Relaxed crystal structures

Be2P2O7 (Pmn21), relaxed in r2SCAN:
{"group": "Pmn2_1", "cell": {"a": 11.49, "b": 4.886, "c": 4.639}, "sites": [["Be", "4b", 0.2454, 0.669, 0], ["P", "4b", 0.3735, 0.1762, 0.0172], ["O", "2a", 0, 0.7553, 0.4003], ["O", "4b", 0.3482, 0.8822, 0.9495], ["O", "4b", 0.3689, 0.2526, 0.3306], ["O", "4b", 0.2091, 0.6271, 0.3471]]}

Ba2As2O7 (Pnma), relaxed in r2SCAN:
{"group": "Pnma", "cell": {"a": 9.574, "b": 5.783, "c": 14.259}, "sites": [["Ba", "4c", 0.1279, 0.25, 0.0854], ["Ba", "4c", 0.1713, 0.25, 0.76], ["As", "4c", 0.0327, 0.25, 0.315], ["As", "4c", 0.2749, 0.25, 0.463], ["O", "4c", 0.0975, 0.25, 0.4313], ["O", "4c", 0.2758, 0.25, 0.58], ["O", "4c", 0.36, 0.25, 0.1735], ["O", "8d", 0.086, 0.0112, 0.2592], ["O", "8d", 0.1447, 0.5132, 0.9215]]}

Ba2P2O7 (C2/c), relaxed in r2SCAN:
{"group": "C2/c", "cell": {"a": 12.855, "b": 7.287, "c": 7.217, "beta": 86.01}, "sites": [["Ba", "8f", 0.1488, 0.6613, 0.3326], ["P", "8f", 0.0964, 0.1856, 0.3481], ["O", "4e", 0, 0.0897, 0.25], ["O", "8f", 0.0523, 0.3016, 0.5111], ["O", "8f", 0.1521, 0.3098, 0.2014], ["O", "8f", 0.1669, 0.031, 0.401]]}

Ca2P2O7 (P21/c), relaxed in r2SCAN:
{"group": "P2_1/n", "cell": {"a": 12.658, "b": 8.49, "c": 5.332, "beta": 90.11}, "sites": [["Ca", "4e", 0.0905, 0.1125, 0.2611], ["Ca", "4e", 0.7644, 0.186, 0.2562], ["P", "4e", 0.3194, 0.012, 0.2743], ["P", "4e", 0.473, 0.2649, 0.228], ["O", "4e", 0.4348, 0.0856, 0.2317], ["O", "4e", 0.589, 0.2593, 0.1645], ["O", "4e", 0.3372, 0.8434, 0.3524], ["O", "4e", 0.2573, 0.0313, 0.0301], ["O", "4e", 0.2642, 0.0994, 0.4853], ["O", "4e", 0.9153, 0.1455, 0.5172], ["O", "4e", 0.9475, 0.158, -0.0217]]}

Ra2P2O7 (Pnma), relaxed in r2SCAN:
{"group": "Pnma", "cell": {"a": 9.508, "b": 5.753, "c": 14.187}, "sites": [["Ra", "4c", 0.144, 0.25, 0.081], ["Ra", "4c", 0.1536, 0.25, 0.7526], ["P", "4c", 0.0529, 0.25, 0.3144], ["P", "4c", 0.2835, 0.25, 0.4539], ["O", "4c", 0.1227, 0.25, 0.4184], ["O", "4c", 0.2739, 0.25, 0.5612], ["O", "4c", 0.3956, 0.25, 0.1682], ["O", "8d", 0.1008, 0.0307, 0.263], ["O", "8d", 0.1438, 0.5313, 0.9172]]}
